Relaxed structures: P-6m2 WC(10-10) on I4/mcm Fe2B(101)

6 cells of WC(10-10) on 3 of Fe2B(101), with [2-42-3] along [10-1]; the film is strained by +4.6% and −2.5% in the plane and −0.5% along its normal. The learned potential PET-MAD placed the film on the substrate, for up to three pairs of terminations. DFT then relaxed up to 6 Å on each side of the interface, with the rest of the substrate held and the rest of the film rigid, and the same atoms of each slab alone.

The interface (21 B, 30 C, 42 Fe and 30 W atoms), relaxed in r2SCAN+rVV10:
123
Lattice="5.2391 4.028 0 -7.2649 4.028 0 0 0 35.84" pbc="T T F"
Fe -2.423 3.475 6.716
Fe 1.745 3.475 6.716
Fe -1.352 7.503 6.716
B 1.723 1.325 6.986
B -1.374 5.353 6.986
B 2.794 5.353 6.986
Fe -0.361 1.857 7.256
Fe -3.458 5.885 7.256
Fe 0.71 5.885 7.256
Fe -4.529 3.998 8.341
Fe -0.361 3.998 8.341
Fe 3.807 3.998 8.341
B 0.652 0.501 8.611
B -2.445 4.529 8.611
B 1.723 4.529 8.611
Fe -2.467 2.379 8.88
Fe 1.701 2.379 8.88
Fe -1.395 6.407 8.88
Fe -0.398 1.828 9.965
Fe -3.494 5.856 9.965
Fe 0.673 5.856 9.965
B -3.516 3.706 10.235
B 0.652 3.706 10.235
B 4.82 3.706 10.235
Fe -5.6 4.238 10.505
Fe -1.432 4.238 10.505
Fe 2.736 4.238 10.505
Fe -2.503 2.35 11.59
Fe 1.665 2.351 11.59
Fe -1.432 6.378 11.59
B -4.587 2.882 11.859
B -0.419 2.882 11.859
B 3.749 2.882 11.859
Fe -0.427 0.732 12.127
Fe -3.528 4.76 12.117
Fe 0.631 4.764 12.137
Fe -5.621 4.179 13.198
Fe -1.458 4.189 13.197
Fe 2.701 4.195 13.194
B -1.481 2.029 13.492
B 2.672 2.055 13.48
B -0.431 6.053 13.551
Fe 0.594 2.611 13.747
Fe -3.58 2.561 13.76
Fe -2.508 6.626 13.754
Fe -3.555 4.706 14.741
Fe -0.394 0.687 14.83
Fe 0.644 4.714 14.934
B -5.581 5.32 15.001
B 2.763 5.286 15.028
B -1.484 5.282 15.055
Fe -1.464 3.09 15.36
Fe 2.683 3.127 15.379
Fe -5.663 3.166 15.427
Fe 0.573 2.451 16.534
B -2.517 4.423 16.468
Fe -3.534 2.473 16.595
Fe -2.55 6.492 16.596
Fe -1.49 0.866 16.856
Fe -4.543 4.914 16.862
Fe -0.576 5.011 16.944
B 1.629 4.287 16.956
B -6.645 4.077 17.339
C 0.081 1.291 18.288
C 2.377 4.635 18.342
C -1.257 6.677 18.275
C -3.574 3.34 18.395
C -0.562 3.988 18.544
C -4.216 5.985 18.456
W -1.748 2.299 19.152
W 1.24 2.961 19.165
W 4.17 3.624 19.179
W -5.342 4.32 19.223
W -2.404 4.988 19.151
W 0.577 5.671 19.178
C -1.391 0.963 20.829
C -2.064 3.648 20.847
C 0.913 4.313 20.849
C -2.731 6.313 20.843
C 1.567 1.63 20.858
C -5.01 2.963 20.854
W -3.188 1.965 21.664
W -0.242 2.633 21.657
W 2.719 3.305 21.665
W -6.84 3.972 21.664
W -3.87 4.647 21.674
W -0.917 5.315 21.662
C 0.097 1.29 23.34
C -3.535 3.304 23.34
C -0.578 3.975 23.34
C 2.379 4.647 23.34
C -4.21 5.989 23.34
C -1.253 6.661 23.34
W -1.72 2.295 24.163
W 1.237 2.966 24.163
W 4.194 3.638 24.163
W -5.353 4.309 24.163
W -2.396 4.98 24.163
W 0.562 5.652 24.163
C -1.381 0.952 25.84
C 1.576 1.623 25.84
C -5.013 2.966 25.84
C -2.056 3.637 25.84
C 0.901 4.308 25.84
C -2.731 6.322 25.84
W -3.197 1.959 26.683
W -0.24 2.63 26.683
W 2.717 3.302 26.683
W -6.83 3.973 26.683
W -3.872 4.644 26.683
W -0.915 5.316 26.683
C 0.097 1.287 28.392
C -3.535 3.301 28.392
C -0.578 3.972 28.392
C 2.379 4.643 28.392
C -4.211 5.986 28.392
C -1.253 6.657 28.392
W -1.721 2.294 29.085
W 1.236 2.966 29.085
W 4.194 3.637 29.085
W -5.353 4.308 29.085
W -2.396 4.98 29.085
W 0.561 5.651 29.085

The strained slab of P-6m2 WC(10-10) alone (30 C and 30 W atoms), relaxed in r2SCAN+rVV10:
60
Lattice="5.2391 4.028 0 -7.2649 4.028 0 0 0 24" pbc="T T F"
C 0.164 1.225 6.731
C -3.469 3.239 6.731
C -0.512 3.91 6.731
C 2.446 4.582 6.731
C -4.144 5.924 6.731
C -1.187 6.596 6.731
W -1.653 2.232 7.318
W 1.304 2.904 7.318
W 4.261 3.575 7.318
W -5.285 4.246 7.318
W -2.328 4.917 7.318
W 0.629 5.589 7.318
C -1.315 0.89 9.027
C 1.642 1.561 9.028
C -4.947 2.904 9.028
C -1.99 3.575 9.028
C 0.967 4.246 9.028
C -2.665 6.26 9.028
W -3.131 1.897 9.831
W -0.174 2.568 9.831
W 2.783 3.239 9.831
W -6.763 3.911 9.831
W -3.806 4.582 9.831
W -0.849 5.253 9.831
C 0.164 1.226 11.507
C -3.468 3.24 11.507
C -0.511 3.911 11.507
C 2.446 4.582 11.507
C -4.143 5.925 11.507
C -1.186 6.597 11.507
W -1.653 2.231 12.33
W 1.304 2.902 12.33
W 4.261 3.573 12.33
W -5.286 4.245 12.33
W -2.329 4.916 12.33
W 0.629 5.587 12.33
C -1.314 0.887 14.007
C 1.643 1.559 14.007
C -4.946 2.901 14.007
C -1.989 3.573 14.007
C 0.968 4.244 14.007
C -2.664 6.258 14.007
W -3.13 1.895 14.849
W -0.173 2.566 14.849
W 2.784 3.237 14.849
W -6.763 3.909 14.849
W -3.805 4.58 14.849
W -0.848 5.251 14.849
C 0.164 1.222 16.558
C -3.468 3.236 16.558
C -0.511 3.908 16.558
C 2.446 4.579 16.558
C -4.144 5.922 16.558
C -1.186 6.593 16.558
W -1.654 2.23 17.252
W 1.303 2.902 17.252
W 4.261 3.573 17.252
W -5.286 4.244 17.252
W -2.329 4.916 17.252
W 0.628 5.587 17.252
